Relaxed structures from a DFT study of the hcp Ru(0001) / CrB-type ZrAl(001) junction

They can include metastable forms and reference structures, such as a clean host or a free molecule. Learned potentials proposed many of the starting structures, and made any amorphous part.

The stack (15 Al, 40 Ru and 15 Zr atoms), relaxed in r2SCAN under constraints:
70
Lattice="5.5574 0 0 -2.7131 9.5127 0 0 0 33" pbc="T T F"
Ru 0.012 1.587 6.5
Ru 2.791 1.587 6.5
Ru 1.418 3.965 6.5
Ru 4.196 3.965 6.5
Ru 0.045 6.344 6.5
Ru 2.823 6.344 6.5
Ru -1.328 8.722 6.5
Ru 1.451 8.722 6.5
Ru 1.405 2.376 8.606
Ru 4.183 2.376 8.606
Ru 0.032 4.754 8.606
Ru 2.81 4.754 8.606
Ru -1.341 7.133 8.606
Ru 1.437 7.133 8.606
Ru 0.064 9.511 8.606
Ru 2.843 9.511 8.606
Ru 0.018 1.594 10.704
Ru 2.804 1.589 10.706
Ru 1.418 3.979 10.715
Ru 4.199 3.976 10.721
Ru 0.038 6.348 10.721
Ru 2.816 6.335 10.715
Ru -1.321 8.711 10.709
Ru 1.449 8.714 10.699
Ru 1.42 2.397 12.767
Ru 4.2 2.383 12.804
Ru -1.387 7.113 12.84
Ru 1.444 7.122 12.836
Ru -2.702 9.511 12.759
Ru 0.089 9.506 12.794
Ru 0.043 4.769 12.85
Ru 2.796 4.76 12.852
Ru 0.112 1.563 14.841
Ru 1.503 8.795 14.836
Ru 2.779 1.559 14.878
Ru 1.382 3.926 14.942
Ru 4.211 3.943 14.91
Ru -0.004 6.437 14.926
Ru -1.309 8.739 14.889
Ru 2.723 6.316 15.034
Al 1.548 0.83 16.963
Al 2.793 4.431 16.982
Al -1.789 7.394 17.049
Zr 4.411 1.934 17.071
Zr 0.05 5.044 17.144
Zr 0.972 8.156 17.187
Zr 1.353 2.872 19.235
Al 3.207 0.57 19.294
Al 4.175 3.754 19.295
Zr 2.339 6.077 19.342
Al -0.421 6.911 19.326
Zr -2.31 9.208 19.375
Al 1.774 1.058 21.462
Zr 4.598 1.896 21.482
Al 2.704 4.173 21.458
Zr -0.017 5.05 21.481
Al -1.884 7.357 21.492
Zr 0.939 8.243 21.49
Al 3.207 0.588 23.632
Zr 1.339 2.885 23.632
Al 4.155 3.759 23.632
Zr 2.287 6.056 23.632
Al -0.455 6.93 23.632
Zr -2.322 9.226 23.632
Al 1.747 1.03 25.799
Zr 4.563 1.904 25.799
Al 2.695 4.201 25.799
Zr -0.046 5.075 25.799
Al -1.914 7.371 25.799
Zr 0.902 8.246 25.799

The stack (15 Al, 40 Ru and 15 Zr atoms), relaxed in r2SCAN under constraints:
70
Lattice="5.5574 0 0 -2.7131 9.5127 0 0 0 33" pbc="T T F"
Ru 0.012 1.587 6.5
Ru 2.791 1.587 6.5
Ru 1.418 3.965 6.5
Ru 4.196 3.965 6.5
Ru 0.045 6.344 6.5
Ru 2.823 6.344 6.5
Ru -1.328 8.722 6.5
Ru 1.451 8.722 6.5
Ru 1.405 2.376 8.606
Ru 4.183 2.376 8.606
Ru 0.032 4.754 8.606
Ru 2.81 4.754 8.606
Ru -1.341 7.133 8.606
Ru 1.437 7.133 8.606
Ru 0.064 9.511 8.606
Ru 2.843 9.511 8.606
Ru 0.018 1.598 10.703
Ru 2.804 1.588 10.707
Ru 1.418 3.977 10.718
Ru 4.197 3.978 10.726
Ru 0.035 6.343 10.718
Ru 2.817 6.332 10.714
Ru -1.317 8.713 10.709
Ru 1.452 8.714 10.698
Ru 0.015 0.007 12.751
Ru 1.421 2.393 12.778
Ru 4.194 2.386 12.807
Ru -1.385 7.114 12.834
Ru 1.438 7.118 12.821
Ru 0.097 9.504 12.792
Ru 0.045 4.765 12.859
Ru 2.786 4.754 12.862
Ru 0.085 1.571 14.838
Ru 1.537 8.763 14.827
Ru 2.789 1.537 14.882
Ru 4.197 3.957 14.924
Ru -0.005 6.453 14.914
Ru -1.314 8.744 14.886
Ru 1.372 3.914 14.971
Ru 2.726 6.322 15.015
Al 1.467 0.946 16.955
Al 2.738 4.535 16.998
Al -1.937 7.507 17.05
Zr 4.355 2.048 17.07
Zr -0.015 5.153 17.148
Zr 0.823 8.314 17.178
Zr 1.272 2.999 19.241
Al 3.117 0.702 19.298
Al 4.092 3.874 19.298
Zr 2.247 6.197 19.348
Al -0.516 7.031 19.319
Zr -2.403 9.331 19.372
Al 1.683 1.18 21.464
Zr 4.509 2.02 21.484
Al 2.617 4.296 21.461
Zr -0.105 5.174 21.482
Al -1.973 7.482 21.491
Zr 0.848 8.367 21.488
Al 3.118 0.713 23.633
Zr 1.251 3.009 23.633
Al 4.066 3.883 23.633
Zr 2.199 6.18 23.633
Al -0.543 7.054 23.633
Zr -2.411 9.351 23.633
Al 1.659 1.154 25.8
Zr 4.474 2.028 25.8
Al 2.607 4.325 25.8
Zr -0.135 5.199 25.8
Al -2.003 7.496 25.8
Zr 0.813 8.37 25.8

The stack (15 Al, 40 Ru and 15 Zr atoms), relaxed in r2SCAN under constraints:
70
Lattice="5.5574 0 0 -2.7131 9.5127 0 0 0 33" pbc="T T F"
Ru 0.012 1.587 6.5
Ru 2.791 1.587 6.5
Ru 1.418 3.965 6.5
Ru 4.196 3.965 6.5
Ru 0.045 6.344 6.5
Ru 2.823 6.344 6.5
Ru -1.328 8.722 6.5
Ru 1.451 8.722 6.5
Ru 1.405 2.376 8.606
Ru 4.183 2.376 8.606
Ru 0.032 4.754 8.606
Ru 2.81 4.754 8.606
Ru -1.341 7.133 8.606
Ru 1.437 7.133 8.606
Ru 0.064 9.511 8.606
Ru 2.843 9.511 8.606
Ru 0.023 1.58 10.721
Ru 2.798 1.583 10.711
Ru 1.418 3.963 10.71
Ru 4.202 3.965 10.71
Ru 0.035 6.348 10.714
Ru 2.817 6.348 10.713
Ru -1.323 8.734 10.716
Ru 1.451 8.724 10.723
Ru 1.425 2.368 12.81
Ru 4.202 2.376 12.789
Ru 0.036 4.755 12.79
Ru 2.808 4.751 12.771
Ru 1.407 7.121 12.819
Ru -1.348 7.167 12.811
Ru -2.696 9.509 12.843
Ru 2.802 0.009 12.86
Ru 4.189 3.957 14.849
Ru 0.017 1.617 14.922
Ru 2.903 1.61 14.919
Ru 1.413 3.97 14.901
Ru -0.098 6.301 14.884
Ru 2.792 6.313 14.898
Ru 1.468 8.667 14.906
Ru -1.274 8.796 14.981
Al 2.816 4.544 16.947
Al 1.609 1.098 16.991
Al -1.875 7.455 17.015
Zr 0.914 6.743 17.142
Zr 4.384 0.391 17.179
Zr -0.076 3.551 17.153
Al 0.268 1.663 19.304
Zr 3.083 2.554 19.257
Al 1.267 4.879 19.306
Al 2.191 8.018 19.315
Zr -0.579 8.86 19.317
Zr -1.486 5.722 19.368
Zr 4.473 0.367 21.484
Al 1.75 1.239 21.457
Zr -0.132 3.53 21.472
Al 2.691 4.375 21.469
Zr 0.818 6.708 21.496
Al -1.916 7.584 21.484
Al 0.309 1.666 23.629
Zr 3.124 2.541 23.629
Al 1.257 4.837 23.629
Zr -1.485 5.712 23.629
Al 2.205 8.008 23.629
Zr -0.537 8.883 23.629
Zr 4.51 0.35 25.796
Al 1.768 1.225 25.796
Zr -0.1 3.521 25.796
Al 2.716 4.396 25.796
Zr 0.849 6.692 25.796
Al -1.893 7.567 25.796

One of the parted halves (40 Ru atoms), relaxed in r2SCAN with the first 16 atoms held:
40
Lattice="5.5574 0 0 -2.7131 9.5127 0 0 0 33" pbc="T T F"
Ru 0.012 1.587 6.5
Ru 2.791 1.587 6.5
Ru 1.418 3.965 6.5
Ru 4.196 3.965 6.5
Ru 0.045 6.344 6.5
Ru 2.823 6.344 6.5
Ru -1.328 8.722 6.5
Ru 1.451 8.722 6.5
Ru 1.405 2.376 8.606
Ru 4.183 2.376 8.606
Ru 0.032 4.754 8.606
Ru 2.81 4.754 8.606
Ru -1.341 7.133 8.606
Ru 1.437 7.133 8.606
Ru 0.064 9.511 8.606
Ru 2.843 9.511 8.606
Ru 0.013 1.587 10.715
Ru 2.791 1.587 10.715
Ru 1.418 3.966 10.715
Ru 4.197 3.965 10.714
Ru 0.045 6.344 10.715
Ru 2.824 6.344 10.714
Ru -1.328 8.722 10.715
Ru 1.451 8.722 10.715
Ru 2.777 -0.001 12.842
Ru 1.404 2.377 12.841
Ru 4.184 2.377 12.841
Ru 0.031 4.755 12.841
Ru 2.81 4.755 12.841
Ru -1.341 7.133 12.84
Ru 1.438 7.134 12.842
Ru 2.844 9.511 12.84
Ru 0.013 1.589 14.859
Ru 2.792 1.591 14.858
Ru 1.415 3.971 14.859
Ru 4.2 3.966 14.858
Ru 0.048 6.349 14.859
Ru 2.822 6.344 14.858
Ru -1.324 8.724 14.858
Ru 1.448 8.725 14.858

One of the parted halves (15 Al and 15 Zr atoms), relaxed in r2SCAN with the first 12 atoms held:
30
Lattice="5.5574 0 0 -2.7131 9.5127 0 0 0 33" pbc="T T F"
Al 3.207 0.588 23.632
Zr 1.339 2.885 23.632
Al 4.155 3.759 23.632
Zr 2.287 6.056 23.632
Al -0.455 6.93 23.632
Zr -2.322 9.226 23.632
Al 1.747 1.03 25.799
Zr 4.563 1.904 25.799
Al 2.695 4.201 25.799
Zr -0.046 5.075 25.799
Al -1.914 7.371 25.799
Zr 0.902 8.246 25.799
Al 1.886 0.985 17.055
Al 2.832 4.149 17.056
Al -1.782 7.314 17.054
Zr 4.637 1.885 17.299
Zr 0.027 5.054 17.298
Zr 0.971 8.225 17.298
Al 3.216 0.584 19.344
Zr 1.357 2.882 19.265
Al 4.164 3.755 19.345
Zr 2.303 6.052 19.264
Al -0.448 6.924 19.344
Zr -2.304 9.222 19.26
Al 1.765 1.024 21.468
Zr 4.603 1.89 21.484
Al 2.713 4.196 21.469
Zr -0.006 5.062 21.485
Al -1.897 7.367 21.468
Zr 0.942 8.232 21.483
